Relaxed structures: I4/mmm In(110) on Cmcm ZrSi(010)

5 cells of In(110) on 4 of ZrSi(010), with [3-3-1] along [001]; the film is strained by +1.5% and +0.8% in the plane and −1.9% along its normal. The learned potential PET-MAD placed the film on the substrate, for up to three pairs of terminations. DFT then relaxed up to 6 Å on each side of the interface, with the rest of the substrate held and the rest of the film rigid, and the same atoms of each slab alone.

The interface (In25Si24Zr24), relaxed in r2SCAN+rVV10:
73
Lattice="7.5011 0 0 0 7.5257 0 0 0 38.4" pbc="T T F"
Si 0.936 3.761 6.945
Si 4.686 3.761 6.945
Si 0.936 7.524 6.945
Si 4.686 7.524 6.945
Zr 2.811 1.88 7.458
Zr 6.562 1.88 7.458
Zr 2.811 5.642 7.458
Zr 6.562 5.642 7.458
Zr 0.937 0 9.643
Zr 4.688 0 9.643
Zr 0.937 3.762 9.643
Zr 4.688 3.762 9.643
Si 2.812 1.882 10.244
Si 6.563 1.882 10.244
Si 2.812 5.645 10.244
Si 6.563 5.645 10.244
Si 0.938 1.881 11.805
Si 4.688 1.881 11.805
Si 0.938 5.644 11.805
Si 4.688 5.644 11.805
Zr 2.813 0 12.477
Zr 6.564 0 12.477
Zr 2.813 3.763 12.477
Zr 6.564 3.763 12.477
Zr 0.938 1.881 14.555
Zr 4.688 1.881 14.555
Zr 0.938 5.644 14.555
Zr 4.688 5.644 14.555
Si 2.813 0 15.227
Si 6.564 0 15.227
Si 2.813 3.763 15.227
Si 6.564 3.763 15.227
Si 0.938 0 16.794
Si 4.689 0 16.801
Si 0.938 3.763 16.801
Si 4.689 3.763 16.8
Zr 2.828 1.872 17.436
Zr 6.558 1.869 17.437
Zr 2.82 5.657 17.436
Zr 6.55 5.654 17.436
Zr 0.94 0.002 19.513
Zr 4.689 0 19.518
Zr 0.94 3.764 19.503
Zr 4.689 3.764 19.513
Si 2.774 1.925 20.188
Si 6.61 1.921 20.187
Si 2.769 5.607 20.188
Si 6.607 5.603 20.188
In 2.467 0.023 22.212
In 4.714 2.245 22.212
In 4.673 5.296 22.209
In 6.915 7.509 22.206
In 0.957 3.771 22.442
In 4.712 0.033 24.653
In 0.193 5.966 24.745
In 1.725 1.602 24.75
In 6.276 3.02 24.75
In 3.135 4.564 24.756
In 6.959 0.784 27.17
In 3.958 2.289 27.17
In 0.958 3.794 27.17
In 5.458 5.299 27.17
In 2.458 6.804 27.17
In 4.709 0.026 29.459
In 1.709 1.531 29.459
In 6.21 3.036 29.459
In 3.209 4.541 29.459
In 0.209 6.046 29.459
In 6.96 0.782 31.749
In 3.959 2.287 31.749
In 0.959 3.793 31.749
In 5.46 5.298 31.749
In 2.459 6.803 31.749

The strained slab of I4/mmm In(110) alone (In25), relaxed in r2SCAN+rVV10:
25
Lattice="7.5011 0 0 0 7.5257 0 0 0 22.4" pbc="T T F"
In 6.944 0.784 6.422
In 3.943 2.28 6.426
In 0.942 3.789 6.414
In 5.445 5.3 6.42
In 2.448 6.798 6.42
In 4.7 0.027 8.827
In 1.696 1.533 8.822
In 6.199 3.042 8.82
In 3.198 4.542 8.818
In 0.2 6.048 8.818
In 6.961 0.788 11.209
In 3.961 2.293 11.209
In 0.96 3.798 11.209
In 5.461 5.303 11.209
In 2.461 6.808 11.209
In 4.712 0.03 13.498
In 1.711 1.535 13.498
In 6.212 3.04 13.498
In 3.212 4.545 13.498
In 0.211 6.05 13.498
In 6.962 0.786 15.788
In 3.962 2.292 15.788
In 0.962 3.797 15.788
In 5.462 5.302 15.788
In 2.462 6.807 15.788
